Relaxed structures from a DFT study of the etch step (*O)2Si(OH)2 + HF(g) → (*O)SiF(OH)2 + *OH (HF breaking the Si-O back bond; once the site has reacted with 1 H2O) on amorphous SiO2 with 4.1 OH per nm²

They can include metastable forms, forms that only their symmetry keeps from distorting, and reference structures, such as a clean host or a free molecule. Many lattices were held, and may come from another functional. Learned potentials proposed many of the starting structures, and made any amorphous part.

A slab (1 F, 15 H, 61 O and 29 Si atoms), relaxed in r2SCAN+rVV10 with the first 34 atoms held:
106
Lattice="12.0481 0 0 -0.1842 12.0409 0 0 0 25" pbc="T T F"
H 6.495 8.504 6
H 1.397 2.37 6.221
H 5.891 4.253 6.189
H 11.44 11.547 6.235
O 0.269 11.591 6.618
O 0.771 2.226 6.933
O 8.161 3.645 7.092
H 10.633 4.226 7.212
Si 6.606 3.958 7.436
Si 6.571 8.685 7.449
Si 0.771 0.764 7.654
O 7.192 10.182 7.744
H 2.94 4.14 7.884
Si 9.444 3.98 8.027
O 5.941 2.668 8.148
O 7.549 7.546 8.092
O 5.076 8.57 8.086
O 2.237 0.405 8.21
O 6.488 5.182 8.481
O 9.145 0.083 8.704
O 11.695 0.874 8.784
O 9.067 5.368 8.81
O 3.884 10.753 8.875
O 9.703 2.679 8.951
Si 7.654 6.183 8.968
Si 7.948 10.878 9.001
Si 3.326 0.06 9.347
Si 10.2 1.178 9.301
Si 4.285 9.267 9.312
O 8.806 9.659 9.647
O 2.968 8.441 9.835
O 6.863 11.426 10.101
O 5.329 9.28 10.562
O 2.308 11.819 10.685
Si 2.961 4.273 9.353
O 2.984 5.87 9.489
Si 5.346 2.513 9.641
O 4.483 1.148 9.66
O 4.335 3.71 10.004
O 1.737 3.578 10.188
O 7.353 6.425 10.546
Si 2.872 7.021 10.59
O 6.6 2.647 10.664
O 10.261 1.036 10.903
Si 9.259 9.496 11.199
O 1.456 6.787 11.344
O 10.802 9.886 11.401
O 4.175 7.039 11.567
O 11.714 3.078 11.745
Si 1.279 3.25 11.723
O 9.019 8.001 11.734
Si 7.136 11.5 11.713
O 9.041 3.129 11.916
Si 4.985 8.414 11.918
Si 10.392 2.193 12.036
Si 7.547 2.488 11.959
Si 7.682 7.117 11.969
Si 2.038 0.266 12.15
O 8.333 10.491 12.072
O 7.813 0.922 12.171
O 2.017 1.892 12.25
O 0.352 11.761 12.306
O 6.442 8.041 12.48
O 1.656 4.521 12.677
Si 11.63 10.397 12.686
O 5.904 11.223 12.729
Si 1.215 6.083 12.787
O 4.003 9.242 12.891
H 5.35 4.075 13.015
O 0.592 9.201 13.084
O 6.721 3.059 13.246
F 4.506 4.435 13.242
O 7.953 6.102 13.194
O 2.779 11.603 13.277
O 11.739 6.167 13.352
O 10.479 1.495 13.479
O 2.054 7.039 13.821
O 10.657 10.848 13.907
Si 3.428 10.288 13.982
Si 1.301 8.41 14.321
Si 6 11.404 14.37
Si 10.724 0.306 14.549
O 6.25 0.926 14.758
Si 6.65 2.478 14.794
Si 8.194 6.537 14.763
Si 11.283 6.582 14.881
O 9.739 6.98 14.901
O 2.363 9.474 14.916
O 4.62 10.788 14.938
H 4.886 3.803 15.048
O 7.232 10.564 14.984
H 7.295 8.631 15.103
H 8.044 11.071 15.222
O 0.055 0.719 15.306
O 7.203 7.681 15.289
O 0.137 7.887 15.324
O 9.437 0.209 15.541
O 8.095 2.542 15.535
O 5.597 3.42 15.584
H 8.995 1.072 15.709
H 8.406 3.459 15.681
O 7.944 5.216 15.691
O 11.464 5.346 15.911
H 0.34 0.18 16.047
H 7.039 5.085 16.006
H 0.286 4.973 16.064

A slab (1 F, 15 H, 61 O and 29 Si atoms), relaxed in r2SCAN+rVV10 with the first 34 atoms held:
106
Lattice="12.0481 0 0 -0.1842 12.0409 0 0 0 25" pbc="T T F"
H 6.495 8.504 6
H 1.397 2.37 6.221
H 5.891 4.253 6.189
H 11.44 11.547 6.235
O 0.269 11.591 6.618
O 0.771 2.226 6.933
O 8.161 3.645 7.092
H 10.633 4.226 7.212
Si 6.606 3.958 7.436
Si 6.571 8.685 7.449
Si 0.771 0.764 7.654
O 7.192 10.182 7.744
H 2.94 4.14 7.884
Si 9.444 3.98 8.027
O 5.941 2.668 8.148
O 7.549 7.546 8.092
O 5.076 8.57 8.086
O 2.237 0.405 8.21
O 6.488 5.182 8.481
O 9.145 0.083 8.704
O 11.695 0.874 8.784
O 9.067 5.368 8.81
O 3.884 10.753 8.875
O 9.703 2.679 8.951
Si 7.654 6.183 8.968
Si 7.948 10.878 9.001
Si 3.326 0.06 9.347
Si 10.2 1.178 9.301
Si 4.285 9.267 9.312
O 8.806 9.659 9.647
O 2.968 8.441 9.835
O 6.863 11.426 10.101
O 5.329 9.28 10.562
O 2.308 11.819 10.685
Si 2.963 4.267 9.352
O 2.985 5.864 9.484
Si 5.347 2.511 9.631
O 4.485 1.149 9.661
O 4.34 3.707 10.02
O 1.744 3.559 10.179
O 7.354 6.433 10.543
O 6.629 2.658 10.62
Si 2.872 7.017 10.584
O 10.245 1.046 10.905
Si 9.263 9.512 11.202
O 1.458 6.777 11.336
O 10.809 9.888 11.396
O 4.183 7.017 11.553
O 11.722 3.087 11.737
Si 1.29 3.236 11.718
O 9.004 8.023 11.745
Si 7.122 11.502 11.723
Si 7.564 2.504 11.923
Si 4.98 8.407 11.913
Si 10.412 2.188 12.049
O 9.051 3.128 11.951
Si 7.68 7.119 11.974
O 8.361 10.539 12.062
Si 2.051 0.251 12.161
O 7.735 0.947 12.198
O 2.019 1.88 12.247
O 0.369 11.742 12.323
O 6.431 8.033 12.488
O 1.704 4.512 12.656
Si 11.631 10.384 12.694
O 5.915 11.171 12.748
H 5.723 3.489 12.784
Si 1.223 6.067 12.78
O 3.963 9.216 12.861
O 6.593 3.206 13.111
O 0.58 9.171 13.076
O 7.952 6.076 13.169
O 11.75 6.126 13.344
O 2.799 11.59 13.281
O 10.548 1.478 13.471
O 2.061 7.021 13.813
O 10.654 10.83 13.908
Si 3.418 10.255 13.979
Si 1.293 8.388 14.316
F 4.748 2.613 14.366
Si 6.01 11.303 14.405
Si 10.668 0.283 14.561
Si 8.22 6.454 14.754
O 9.739 7.01 14.833
O 6.28 0.789 14.86
Si 6.332 2.413 14.854
O 8.017 2.456 14.921
Si 11.27 6.566 14.863
O 2.345 9.454 14.911
O 4.625 10.675 14.945
O 7.23 10.414 14.98
H 8.382 3.337 15.13
H 7.247 8.484 15.169
H 8.03 10.943 15.211
O 7.176 7.527 15.332
O 0.137 7.855 15.317
O 9.303 0.223 15.43
O 11.991 0.666 15.424
H 8.784 1.075 15.379
O 8.14 5.087 15.615
O 11.415 5.333 15.899
H 7.314 4.794 16.038
H 0.227 4.943 16.066
H 0.095 0.177 16.237
O 6.112 3.366 16.196
H 5.186 3.581 16.35

A slab (1 F, 15 H, 61 O and 29 Si atoms), relaxed in r2SCAN+rVV10 with the first 34 atoms held:
106
Lattice="12.0481 0 0 -0.1842 12.0409 0 0 0 25" pbc="T T F"
H 6.495 8.504 6
H 1.397 2.37 6.221
H 5.891 4.253 6.189
H 11.44 11.547 6.235
O 0.269 11.591 6.618
O 0.771 2.226 6.933
O 8.161 3.645 7.092
H 10.633 4.226 7.212
Si 6.606 3.958 7.436
Si 6.571 8.685 7.449
Si 0.771 0.764 7.654
O 7.192 10.182 7.744
H 2.94 4.14 7.884
Si 9.444 3.98 8.027
O 5.941 2.668 8.148
O 7.549 7.546 8.092
O 5.076 8.57 8.086
O 2.237 0.405 8.21
O 6.488 5.182 8.481
O 9.145 0.083 8.704
O 11.695 0.874 8.784
O 9.067 5.368 8.81
O 3.884 10.753 8.875
O 9.703 2.679 8.951
Si 7.654 6.183 8.968
Si 7.948 10.878 9.001
Si 3.326 0.06 9.347
Si 10.2 1.178 9.301
Si 4.285 9.267 9.312
O 8.806 9.659 9.647
O 2.968 8.441 9.835
O 6.863 11.426 10.101
O 5.329 9.28 10.562
O 2.308 11.819 10.685
Si 2.962 4.268 9.352
O 2.987 5.865 9.482
Si 5.347 2.511 9.632
O 4.485 1.149 9.662
O 4.338 3.706 10.02
O 1.742 3.563 10.179
O 7.356 6.433 10.544
O 6.627 2.661 10.623
Si 2.871 7.017 10.583
O 10.245 1.046 10.905
Si 9.265 9.512 11.2
O 1.456 6.775 11.333
O 10.812 9.887 11.39
O 4.181 7.019 11.554
O 11.721 3.086 11.74
Si 1.289 3.238 11.718
O 9.005 8.024 11.746
Si 7.124 11.501 11.723
Si 7.562 2.504 11.927
Si 4.981 8.406 11.913
O 9.05 3.126 11.955
Si 7.683 7.119 11.974
Si 10.411 2.187 12.051
O 8.365 10.541 12.061
Si 2.051 0.254 12.16
O 7.734 0.946 12.197
O 2.022 1.882 12.246
O 0.369 11.744 12.32
O 6.431 8.03 12.488
O 1.703 4.513 12.658
Si 11.635 10.384 12.687
H 5.722 3.481 12.805
Si 1.221 6.068 12.777
O 5.921 11.166 12.751
O 3.967 9.217 12.864
O 6.596 3.201 13.122
O 0.587 9.172 13.066
O 7.958 6.076 13.168
O 11.749 6.128 13.342
O 2.801 11.593 13.28
O 10.55 1.474 13.472
O 2.059 7.024 13.808
O 10.66 10.823 13.905
Si 3.42 10.258 13.979
Si 1.293 8.391 14.31
F 4.764 2.594 14.39
Si 6.017 11.293 14.408
Si 10.676 0.276 14.558
Si 8.22 6.45 14.755
O 9.739 7.01 14.84
O 6.305 0.775 14.871
Si 6.35 2.399 14.87
O 8.034 2.453 14.925
Si 11.27 6.568 14.862
O 2.343 9.459 14.909
O 4.624 10.681 14.947
O 7.231 10.394 14.983
H 8.394 3.337 15.132
H 7.24 8.477 15.171
H 8.034 10.919 15.21
O 7.171 7.519 15.331
O 0.134 7.863 15.309
O 9.314 0.211 15.432
O 12.004 0.658 15.414
H 8.796 1.063 15.384
O 8.141 5.082 15.613
O 11.427 5.337 15.898
H 7.318 4.789 16.044
H 0.235 4.922 16.024
H 0.152 0.131 16.192
O 6.132 3.342 16.218
H 5.205 3.54 16.386

A slab (1 F, 15 H, 61 O and 29 Si atoms), relaxed in r2SCAN+rVV10 with the first 34 atoms held:
106
Lattice="12.0481 0 0 -0.1842 12.0409 0 0 0 25" pbc="T T F"
H 6.495 8.504 6
H 1.397 2.37 6.221
H 5.891 4.253 6.189
H 11.44 11.547 6.235
O 0.269 11.591 6.618
O 0.771 2.226 6.933
O 8.161 3.645 7.092
H 10.633 4.226 7.212
Si 6.606 3.958 7.436
Si 6.571 8.685 7.449
Si 0.771 0.764 7.654
O 7.192 10.182 7.744
H 2.94 4.14 7.884
Si 9.444 3.98 8.027
O 5.941 2.668 8.148
O 7.549 7.546 8.092
O 5.076 8.57 8.086
O 2.237 0.405 8.21
O 6.488 5.182 8.481
O 9.145 0.083 8.704
O 11.695 0.874 8.784
O 9.067 5.368 8.81
O 3.884 10.753 8.875
O 9.703 2.679 8.951
Si 7.654 6.183 8.968
Si 7.948 10.878 9.001
Si 3.326 0.06 9.347
Si 10.2 1.178 9.301
Si 4.285 9.267 9.312
O 8.806 9.659 9.647
O 2.968 8.441 9.835
O 6.863 11.426 10.101
O 5.329 9.28 10.562
O 2.308 11.819 10.685
Si 2.955 4.266 9.35
O 2.971 5.864 9.486
Si 5.348 2.514 9.641
O 4.477 1.151 9.659
O 4.327 3.707 10.009
O 1.73 3.567 10.184
O 7.366 6.444 10.544
O 6.6 2.644 10.65
Si 2.868 7.018 10.583
O 10.261 1.032 10.904
Si 9.27 9.529 11.199
O 1.454 6.784 11.344
O 10.822 9.892 11.393
O 4.175 7.023 11.558
Si 1.288 3.238 11.722
Si 7.15 11.543 11.712
O 11.727 3.062 11.77
O 9.007 8.046 11.756
O 9.053 3.132 11.912
Si 4.987 8.403 11.91
Si 10.385 2.19 12.039
Si 7.525 2.56 11.982
Si 7.692 7.126 11.971
O 8.388 10.574 12.057
Si 2.058 0.262 12.156
O 7.739 0.976 12.198
O 2.044 1.89 12.253
O 0.374 11.759 12.332
O 6.433 8.023 12.493
O 1.701 4.515 12.665
Si 11.64 10.395 12.687
O 5.943 11.156 12.73
Si 1.227 6.071 12.785
O 3.985 9.221 12.873
O 0.595 9.19 13.079
O 6.829 3.324 13.219
O 7.995 6.098 13.173
H 5.873 3.385 13.28
O 2.81 11.601 13.281
O 11.757 6.13 13.364
O 10.467 1.487 13.482
O 2.064 7.032 13.816
O 10.667 10.841 13.91
Si 3.433 10.265 13.974
Si 1.303 8.4 14.315
Si 6.036 11.305 14.364
Si 10.718 0.3 14.549
Si 8.223 6.471 14.744
O 6.287 0.828 14.751
Si 11.292 6.568 14.884
O 9.752 6.986 14.894
O 2.361 9.468 14.914
O 4.644 10.709 14.94
O 7.256 10.455 15
H 7.317 8.528 15.185
H 8.063 10.974 15.223
O 0.043 0.722 15.316
O 7.222 7.574 15.35
O 0.145 7.875 15.32
O 9.433 0.184 15.542
O 7.97 5.101 15.605
H 8.098 3.329 15.711
H 9.031 1.039 15.812
F 5.419 3.019 15.776
O 11.465 5.346 15.932
H 0.327 0.166 16.045
Si 6.453 1.838 15.998
H 0.263 4.903 16.017
O 7.955 2.433 16.086
H 7.624 5.28 16.486
H 5.528 0.385 17.434
O 6.18 1.088 17.404

A slab (1 F, 15 H, 61 O and 29 Si atoms), relaxed in r2SCAN+rVV10 with the first 34 atoms held:
106
Lattice="12.0481 0 0 -0.1842 12.0409 0 0 0 25" pbc="T T F"
H 6.495 8.504 6
H 1.397 2.37 6.221
H 5.891 4.253 6.189
H 11.44 11.547 6.235
O 0.269 11.591 6.618
O 0.771 2.226 6.933
O 8.161 3.645 7.092
H 10.633 4.226 7.212
Si 6.606 3.958 7.436
Si 6.571 8.685 7.449
Si 0.771 0.764 7.654
O 7.192 10.182 7.744
H 2.94 4.14 7.884
Si 9.444 3.98 8.027
O 5.941 2.668 8.148
O 7.549 7.546 8.092
O 5.076 8.57 8.086
O 2.237 0.405 8.21
O 6.488 5.182 8.481
O 9.145 0.083 8.704
O 11.695 0.874 8.784
O 9.067 5.368 8.81
O 3.884 10.753 8.875
O 9.703 2.679 8.951
Si 7.654 6.183 8.968
Si 7.948 10.878 9.001
Si 3.326 0.06 9.347
Si 10.2 1.178 9.301
Si 4.285 9.267 9.312
O 8.806 9.659 9.647
O 2.968 8.441 9.835
O 6.863 11.426 10.101
O 5.329 9.28 10.562
O 2.308 11.819 10.685
Si 2.959 4.272 9.35
O 2.977 5.869 9.501
Si 5.349 2.515 9.645
O 4.478 1.15 9.662
O 4.329 3.707 10.003
O 1.727 3.575 10.175
O 7.35 6.434 10.546
Si 2.858 7.024 10.595
O 6.602 2.641 10.66
O 10.272 1.05 10.905
Si 9.253 9.498 11.2
O 1.442 6.794 11.349
O 10.799 9.878 11.398
O 4.153 7.045 11.587
O 11.702 3.111 11.746
Si 1.266 3.265 11.71
O 9.004 8.009 11.743
Si 7.143 11.513 11.712
O 9.027 3.144 11.907
Si 4.971 8.423 11.917
Si 10.377 2.218 12.031
Si 7.526 2.504 11.979
Si 7.668 7.121 11.974
Si 2.022 0.275 12.136
O 8.336 10.499 12.07
O 7.818 0.931 12.164
O 1.993 1.898 12.241
O 0.354 11.747 12.296
O 6.42 8.039 12.489
O 1.691 4.528 12.659
Si 11.615 10.396 12.686
O 5.912 11.217 12.726
Si 1.216 6.082 12.794
O 3.97 9.284 12.851
O 0.58 9.205 13.086
O 7.956 6.118 13.204
O 6.718 3.05 13.262
O 2.782 11.68 13.323
O 11.736 6.134 13.357
O 10.486 1.528 13.479
O 2.042 7.053 13.823
O 10.638 10.865 13.891
Si 3.421 10.297 13.981
Si 1.285 8.421 14.327
Si 6.013 11.4 14.366
Si 10.737 0.32 14.539
H 3.133 1.029 14.551
O 6.241 0.915 14.759
Si 6.621 2.479 14.785
Si 8.181 6.542 14.773
Si 11.302 6.559 14.881
O 2.356 9.487 14.905
O 4.626 10.782 14.926
O 9.744 6.909 14.953
O 7.252 10.572 14.984
F 3.129 1.785 15.11
H 7.338 8.672 15.096
H 8.054 11.093 15.227
O 0.119 0.543 15.275
O 7.234 7.725 15.291
O 0.108 7.898 15.317
O 9.45 0.264 15.531
H 0.413 1.425 15.514
O 8.068 2.57 15.535
H 4.619 3.079 15.528
O 5.542 3.356 15.61
H 8.99 1.126 15.662
H 8.35 3.494 15.681
O 7.858 5.238 15.705
O 11.681 5.292 15.823
H 6.935 5.127 15.975
H 11.555 5.39 16.77

A slab (1 F, 15 H, 61 O and 29 Si atoms), relaxed in r2SCAN+rVV10 with the first 34 atoms held:
106
Lattice="12.0481 0 0 -0.1842 12.0409 0 0 0 25" pbc="T T F"
H 6.495 8.504 6
H 1.397 2.37 6.221
H 5.891 4.253 6.189
H 11.44 11.547 6.235
O 0.269 11.591 6.618
O 0.771 2.226 6.933
O 8.161 3.645 7.092
H 10.633 4.226 7.212
Si 6.606 3.958 7.436
Si 6.571 8.685 7.449
Si 0.771 0.764 7.654
O 7.192 10.182 7.744
H 2.94 4.14 7.884
Si 9.444 3.98 8.027
O 5.941 2.668 8.148
O 7.549 7.546 8.092
O 5.076 8.57 8.086
O 2.237 0.405 8.21
O 6.488 5.182 8.481
O 9.145 0.083 8.704
O 11.695 0.874 8.784
O 9.067 5.368 8.81
O 3.884 10.753 8.875
O 9.703 2.679 8.951
Si 7.654 6.183 8.968
Si 7.948 10.878 9.001
Si 3.326 0.06 9.347
Si 10.2 1.178 9.301
Si 4.285 9.267 9.312
O 8.806 9.659 9.647
O 2.968 8.441 9.835
O 6.863 11.426 10.101
O 5.329 9.28 10.562
O 2.308 11.819 10.685
Si 2.951 4.274 9.351
O 2.98 5.872 9.495
Si 5.346 2.516 9.646
O 4.481 1.148 9.658
O 4.318 3.703 10.002
O 1.713 3.599 10.184
O 7.352 6.423 10.546
Si 2.869 7.024 10.592
O 6.592 2.648 10.667
O 10.267 1.055 10.905
Si 9.266 9.498 11.199
O 1.453 6.802 11.353
O 10.807 9.889 11.424
O 4.167 7.043 11.578
Si 1.259 3.272 11.719
O 9.019 8.001 11.724
Si 7.151 11.505 11.707
O 11.693 3.115 11.76
O 9.008 3.144 11.909
Si 4.997 8.41 11.917
Si 10.361 2.225 12.03
Si 7.505 2.504 11.995
Si 7.691 7.105 11.97
Si 2.034 0.287 12.14
O 8.354 10.504 12.069
O 7.796 0.928 12.162
O 2.001 1.911 12.233
O 0.356 11.777 12.323
O 6.447 8.026 12.487
O 1.674 4.539 12.675
Si 11.618 10.426 12.711
O 5.931 11.16 12.722
Si 1.239 6.102 12.803
O 4.029 9.25 12.902
O 0.587 9.231 13.114
O 7.988 6.095 13.195
O 6.695 3.036 13.279
O 2.797 11.631 13.262
O 11.773 6.178 13.402
O 10.452 1.532 13.476
O 2.083 7.078 13.813
O 10.649 10.893 13.928
Si 3.436 10.313 13.956
Si 1.337 8.446 14.327
Si 6.058 11.332 14.352
Si 10.661 0.353 14.561
Si 8.302 6.557 14.736
O 9.762 7.294 14.744
O 6.371 0.822 14.758
Si 6.507 2.432 14.783
Si 11.255 6.733 14.856
O 2.392 9.514 14.918
O 4.617 10.833 14.943
O 7.223 10.415 14.988
H 7.212 8.483 15.186
H 8.029 10.923 15.237
O 12 0.801 15.366
O 5.181 3.102 15.399
O 7.187 7.525 15.354
O 0.199 7.929 15.36
O 9.331 0.24 15.493
O 7.876 2.637 15.637
H 8.866 1.087 15.674
H 8.141 3.583 15.7
O 8.453 5.216 15.662
H 4.621 2.507 15.918
H 4.207 0.062 16.002
O 11.192 5.526 15.956
H 0.252 0.27 16.107
H 11.946 4.945 16.089
H 9.333 5.177 16.078
F 3.829 0.793 16.465

A slab (1 F, 15 H, 61 O and 29 Si atoms), relaxed in r2SCAN+rVV10 with the first 34 atoms held:
106
Lattice="12.0481 0 0 -0.1842 12.0409 0 0 0 25" pbc="T T F"
H 6.495 8.504 6
H 1.397 2.37 6.221
H 5.891 4.253 6.189
H 11.44 11.547 6.235
O 0.269 11.591 6.618
O 0.771 2.226 6.933
O 8.161 3.645 7.092
H 10.633 4.226 7.212
Si 6.606 3.958 7.436
Si 6.571 8.685 7.449
Si 0.771 0.764 7.654
O 7.192 10.182 7.744
H 2.94 4.14 7.884
Si 9.444 3.98 8.027
O 5.941 2.668 8.148
O 7.549 7.546 8.092
O 5.076 8.57 8.086
O 2.237 0.405 8.21
O 6.488 5.182 8.481
O 9.145 0.083 8.704
O 11.695 0.874 8.784
O 9.067 5.368 8.81
O 3.884 10.753 8.875
O 9.703 2.679 8.951
Si 7.654 6.183 8.968
Si 7.948 10.878 9.001
Si 3.326 0.06 9.347
Si 10.2 1.178 9.301
Si 4.285 9.267 9.312
O 8.806 9.659 9.647
O 2.968 8.441 9.835
O 6.863 11.426 10.101
O 5.329 9.28 10.562
O 2.308 11.819 10.685
Si 2.959 4.274 9.352
O 2.985 5.871 9.492
Si 5.347 2.514 9.644
O 4.482 1.149 9.659
O 4.33 3.708 10.006
O 1.73 3.585 10.188
O 7.369 6.421 10.551
Si 2.867 7.023 10.592
O 6.602 2.643 10.665
O 10.26 1.035 10.9
Si 9.261 9.505 11.2
O 1.452 6.789 11.345
O 10.801 9.905 11.401
O 4.169 7.036 11.575
O 11.715 3.077 11.749
Si 1.279 3.258 11.725
O 9.027 8.009 11.734
Si 7.138 11.507 11.713
O 9.045 3.135 11.913
Si 4.987 8.413 11.918
Si 10.401 2.178 12.039
Si 7.529 2.492 11.975
Si 7.695 7.118 11.973
Si 2.042 0.274 12.149
O 8.329 10.492 12.073
O 7.825 0.927 12.16
O 2.029 1.904 12.247
O 0.352 11.781 12.31
O 6.442 8.027 12.477
O 1.673 4.534 12.674
Si 11.634 10.412 12.686
O 5.903 11.238 12.726
Si 1.208 6.094 12.795
O 4.009 9.246 12.889
O 0.614 9.224 13.06
O 8.002 6.115 13.203
O 6.768 3.073 13.271
H 9.413 4.271 13.328
O 11.73 6.201 13.343
O 2.788 11.614 13.273
O 10.474 1.465 13.466
O 2.051 7.057 13.82
O 10.666 10.844 13.917
Si 3.434 10.296 13.978
F 9.9 4.25 14.132
Si 1.299 8.434 14.311
Si 5.995 11.43 14.367
Si 10.728 0.303 14.559
O 6.204 0.952 14.749
Si 6.627 2.503 14.796
Si 8.209 6.554 14.786
Si 11.309 6.592 14.887
O 2.366 9.489 14.913
O 4.626 10.79 14.936
O 9.758 6.973 14.97
O 7.239 10.608 14.981
H 7.343 8.683 15.068
H 4.698 3.591 15.163
H 8.046 11.121 15.224
O 0.06 0.72 15.306
O 7.23 7.736 15.255
O 0.119 7.943 15.306
O 9.44 0.227 15.551
O 8.031 2.543 15.614
O 5.548 3.428 15.582
H 8.991 1.09 15.711
H 8.412 3.439 15.689
O 7.859 5.266 15.722
O 11.741 5.383 15.877
H 6.945 5.198 16.026
H 0.324 0.218 16.081
H 0.083 5.63 16.718

A slab (1 F, 15 H, 61 O and 29 Si atoms), relaxed in r2SCAN+rVV10 with the first 34 atoms held:
106
Lattice="12.0481 0 0 -0.1842 12.0409 0 0 0 25" pbc="T T F"
H 6.495 8.504 6
H 1.397 2.37 6.221
H 5.891 4.253 6.189
H 11.44 11.547 6.235
O 0.269 11.591 6.618
O 0.771 2.226 6.933
O 8.161 3.645 7.092
H 10.633 4.226 7.212
Si 6.606 3.958 7.436
Si 6.571 8.685 7.449
Si 0.771 0.764 7.654
O 7.192 10.182 7.744
H 2.94 4.14 7.884
Si 9.444 3.98 8.027
O 5.941 2.668 8.148
O 7.549 7.546 8.092
O 5.076 8.57 8.086
O 2.237 0.405 8.21
O 6.488 5.182 8.481
O 9.145 0.083 8.704
O 11.695 0.874 8.784
O 9.067 5.368 8.81
O 3.884 10.753 8.875
O 9.703 2.679 8.951
Si 7.654 6.183 8.968
Si 7.948 10.878 9.001
Si 3.326 0.06 9.347
Si 10.2 1.178 9.301
Si 4.285 9.267 9.312
O 8.806 9.659 9.647
O 2.968 8.441 9.835
O 6.863 11.426 10.101
O 5.329 9.28 10.562
O 2.308 11.819 10.685
Si 2.961 4.27 9.351
O 2.983 5.868 9.49
Si 5.35 2.513 9.644
O 4.481 1.149 9.659
O 4.332 3.707 10.006
O 1.732 3.581 10.184
O 7.355 6.428 10.546
Si 2.866 7.021 10.587
O 6.609 2.641 10.655
O 10.275 1.044 10.903
Si 9.256 9.505 11.201
O 1.447 6.787 11.339
O 10.799 9.892 11.407
O 4.164 7.036 11.572
Si 1.279 3.254 11.72
O 9.017 8.009 11.736
Si 7.139 11.518 11.714
O 11.715 3.096 11.758
O 9.043 3.142 11.903
Si 4.982 8.411 11.917
Si 10.388 2.206 12.033
Si 7.541 2.506 11.967
Si 7.685 7.118 11.965
Si 2.04 0.27 12.148
O 8.324 10.493 12.074
O 7.83 0.934 12.161
O 2.017 1.897 12.246
O 0.357 11.762 12.313
O 6.436 8.027 12.486
O 1.689 4.527 12.67
Si 11.628 10.403 12.692
O 5.905 11.253 12.732
Si 1.221 6.085 12.786
O 4.012 9.248 12.892
O 0.582 9.201 13.096
O 6.739 3.068 13.249
O 7.982 6.112 13.194
O 2.786 11.612 13.275
O 11.75 6.153 13.37
O 10.48 1.507 13.477
O 2.062 7.048 13.808
O 10.653 10.858 13.908
Si 3.435 10.298 13.981
Si 1.313 8.414 14.322
Si 5.995 11.439 14.374
Si 10.716 0.318 14.548
O 6.224 0.957 14.777
Si 6.65 2.511 14.775
Si 8.236 6.529 14.752
Si 11.302 6.585 14.896
O 9.759 7.013 14.917
O 2.372 9.482 14.914
O 4.625 10.797 14.94
O 7.227 10.585 14.984
H 5.098 4.116 15.116
F 5.094 6.33 15.101
H 7.323 8.662 15.072
H 5.768 7.009 15.182
H 8.042 11.093 15.218
O 0.044 0.727 15.313
O 7.218 7.706 15.252
O 0.162 7.88 15.337
O 9.424 0.217 15.532
O 8.097 2.526 15.536
O 5.634 3.473 15.594
H 8.972 1.08 15.692
H 8.438 3.423 15.704
O 7.961 5.248 15.71
H 7.035 5.042 15.92
O 11.447 5.347 15.928
H 0.323 0.184 16.054
H 0.256 4.946 16.083

A slab (1 F, 15 H, 61 O and 29 Si atoms), relaxed in r2SCAN+rVV10 with the first 34 atoms held:
106
Lattice="12.0481 0 0 -0.1842 12.0409 0 0 0 25" pbc="T T F"
H 6.495 8.504 6
H 1.397 2.37 6.221
H 5.891 4.253 6.189
H 11.44 11.547 6.235
O 0.269 11.591 6.618
O 0.771 2.226 6.933
O 8.161 3.645 7.092
H 10.633 4.226 7.212
Si 6.606 3.958 7.436
Si 6.571 8.685 7.449
Si 0.771 0.764 7.654
O 7.192 10.182 7.744
H 2.94 4.14 7.884
Si 9.444 3.98 8.027
O 5.941 2.668 8.148
O 7.549 7.546 8.092
O 5.076 8.57 8.086
O 2.237 0.405 8.21
O 6.488 5.182 8.481
O 9.145 0.083 8.704
O 11.695 0.874 8.784
O 9.067 5.368 8.81
O 3.884 10.753 8.875
O 9.703 2.679 8.951
Si 7.654 6.183 8.968
Si 7.948 10.878 9.001
Si 3.326 0.06 9.347
Si 10.2 1.178 9.301
Si 4.285 9.267 9.312
O 8.806 9.659 9.647
O 2.968 8.441 9.835
O 6.863 11.426 10.101
O 5.329 9.28 10.562
O 2.308 11.819 10.685
Si 2.947 4.264 9.355
O 2.967 5.864 9.488
Si 5.345 2.516 9.634
O 4.483 1.146 9.661
O 4.317 3.699 10.012
O 1.714 3.582 10.193
O 7.364 6.465 10.53
O 6.646 2.661 10.574
Si 2.866 7.019 10.582
O 10.239 1.029 10.906
Si 9.285 9.552 11.197
O 1.454 6.795 11.35
O 10.842 9.884 11.397
O 4.168 7.026 11.559
Si 1.272 3.24 11.732
Si 7.153 11.555 11.717
O 11.71 3.048 11.79
O 8.99 8.083 11.779
Si 7.5 2.585 11.941
O 9.037 3.127 11.913
Si 4.993 8.393 11.912
Si 7.704 7.119 11.957
O 8.439 10.638 12.045
Si 10.366 2.176 12.053
Si 2.067 0.27 12.16
O 7.641 1.006 12.217
O 2.034 1.895 12.244
O 0.381 11.767 12.332
O 6.425 7.962 12.513
O 1.663 4.524 12.678
Si 11.641 10.413 12.698
Si 1.226 6.087 12.791
O 6.02 11.075 12.78
O 4.023 9.221 12.901
O 6.678 3.376 13.062
O 8.076 6.019 13.071
O 0.595 9.209 13.106
O 2.83 11.603 13.274
O 11.745 6.175 13.358
O 10.411 1.466 13.492
O 2.059 7.047 13.826
O 10.654 10.862 13.908
F 4.424 2.536 14.01
Si 3.467 10.289 13.983
Si 5.661 3.471 14.307
Si 1.322 8.425 14.329
Si 6.192 10.984 14.416
O 5.105 4.952 14.541
Si 10.759 0.323 14.593
Si 8.354 6.182 14.662
O 7.127 9.71 14.84
H 8.081 9.862 14.832
H 5.656 5.675 14.886
Si 11.269 6.636 14.859
O 9.714 7.057 14.863
O 2.391 9.483 14.92
O 4.686 10.735 14.948
O 7.073 0.23 15.094
O 0.164 0.734 15.201
H 6.926 7.833 15.19
H 6.681 1.118 15.262
O 8.518 4.706 15.338
O 0.15 7.895 15.336
O 7.081 6.887 15.379
H 8.718 0.277 15.565
O 6.385 2.778 15.605
H 9.403 4.535 15.695
O 9.674 0.284 15.776
H 7.209 3.24 15.834
O 11.333 5.367 15.885
H 0.441 0.3 16.012
H 0.095 4.855 15.958
